Relaxed surfaces of CuAlSTe (I212121)

Miller indices refer to the conventional cell with roughly a = 5.6 Å, b = 5.6 Å, c = 11.2 Å. A slab's termination, or an adsorbate's site, needn't be the most stable one. Unless it was free, the lattice is the bulk crystal's, which may come from another functional.

A (101) slab (6 Al, 6 Cu, 6 S and 6 Te atoms), relaxed in r2SCAN+rVV10 with the first 10 atoms held:
24
Lattice="5.6559 0 0 -2.8279 6.2574 0 0 0 28.5876" pbc="T T F"
Cu -1.414 3.487 11.359
S 2.828 1.815 12.179
Al 4.242 0.107 12.819
Te -0.076 4.336 13.377
Al 1.414 2.308 13.935
S 0 0.6 14.575
Cu -1.414 5.186 15.395
Te 2.904 3.055 15.902
Cu 4.242 0.925 16.408
S 0 5.511 17.229
S 2.854 4.212 7.417
Te 2.703 0.505 7.947
Al 3.807 2.688 8.65
Al 1.348 4.858 8.898
S 0.114 3.043 9.699
Cu 1.72 1.372 10.161
Te 2.903 5.664 10.838
Al 1.364 3.787 17.837
Te -0.048 1.693 18.475
Al -1.241 5.992 19.13
S 2.924 4.21 19.484
Cu 3.652 2.084 20.026
Cu 1.439 5.368 20.524
Te 2.472 0.403 21.473

A (102) slab (12 Al, 12 Cu, 12 S and 12 Te atoms), relaxed in r2SCAN+rVV10:
48
Lattice="5.6559 0 0 0 15.8994 0 0 0 24.5889" pbc="T T F"
Te 2.762 4.987 6.925
Te 2.855 12.855 6.926
S 2.885 8.714 7.184
S 2.814 0.696 7.547
Cu 3.594 2.787 7.768
Al 3.647 10.586 7.904
Cu 4.039 6.927 7.963
Al 3.802 14.776 8.388
Cu 1.63 8.748 9.073
Al 1.624 5.048 9.191
Al 1.372 0.896 9.27
Te 5.609 3.013 9.295
S 0.156 6.875 9.349
Te 0.152 10.903 9.297
Cu 1.777 13.048 9.283
S 0.189 14.787 9.338
Cu 4.253 14.67 11.011
Al 4.33 6.708 11.086
S 2.881 4.93 11.186
Te 2.937 0.949 11.336
S 2.965 12.712 11.294
Te 2.828 8.848 11.36
Cu 4.355 3.121 11.528
Al 4.397 10.893 11.467
Cu 1.527 4.598 13.061
Al 1.569 12.725 13.122
Te 0 14.771 13.229
Te 0.109 6.77 13.252
S 0.137 10.906 13.295
S 0.053 2.789 13.403
Al 1.502 1.011 13.503
Cu 1.425 8.949 13.578
S 2.984 0.844 15.24
Te 2.781 4.706 15.294
Al 4.2 6.823 15.319
S 3.017 8.831 15.251
Cu 4.605 10.57 15.306
Te 2.979 12.716 15.292
Al 4.452 2.671 15.397
Cu 4.458 14.87 15.516
Al 0.974 8.842 16.201
Cu 1.211 0.792 16.626
Al 0.819 13.033 16.685
Cu 0.766 4.932 16.821
S 5.642 7.023 17.042
S 0.057 14.904 17.405
Te 5.59 2.731 17.664
Te 0.027 10.763 17.663

A (110) slab (6 Al, 6 Cu, 6 S and 6 Te atoms), relaxed in r2SCAN+rVV10 with the first 8 atoms held:
24
Lattice="6.8667 0 0 -2.2031 6.5037 0 0 0 24.3688" pbc="T T F"
Te 2.947 4.11 11.131
Te 0.552 0.77 11.24
Al 3.014 1.533 11.186
Cu -1.428 4.718 11.186
S 3.988 0.774 13.135
Cu 6.094 1.789 13.186
S -0.487 4.109 13.237
Al 1.652 4.974 13.186
Te 2.844 3.984 6.67
Te 0.537 0.819 7.04
Cu 2.723 1.808 7.895
Al 4.721 4.97 7.996
Cu 2.005 4.954 8.88
Al 6.224 1.766 9.131
S -0.461 4.05 9.202
S 4.11 0.817 9.314
Al -1.544 4.864 15.134
Te 0.719 0.929 15.18
Cu 3.339 1.457 15.277
Te 2.888 4.03 15.255
Al 5.702 1.898 16.602
Cu 1.264 5.33 16.716
S -0.648 4.06 17.032
S 3.947 0.888 17.39

A (011) slab (6 Al, 6 Cu, 6 S and 6 Te atoms), relaxed in r2SCAN+rVV10 with the first 10 atoms held:
24
Lattice="5.662 0 0 2.831 6.256 0 0 0 28.9573" pbc="T T F"
Cu 2.831 5.405 11.737
Te 4.246 1.244 12.175
Al 5.662 3.306 12.801
S 4.319 5.045 13.504
Al 2.831 0.529 14.208
Te 1.415 2.591 14.834
Cu 2.831 4.686 15.272
S 4.174 0.068 16.027
Cu 5.662 1.705 16.782
Te 4.246 3.8 17.22
Te 6.994 4.868 6.934
Al 5.088 0.493 8.315
S 4.233 2.527 8.5
Al 5.723 4.137 9.06
Te 4.282 6.235 9.774
Cu 2.775 2.133 10.259
S 6.993 3.783 10.979
Al 5.746 5.795 17.886
S 1.544 1.309 18.444
Al 2.84 3.026 19.279
Cu 5.464 1.362 19.808
Te 7.218 5.198 19.983
Cu 5.387 3.799 20.711
S 3.91 2.331 21.094
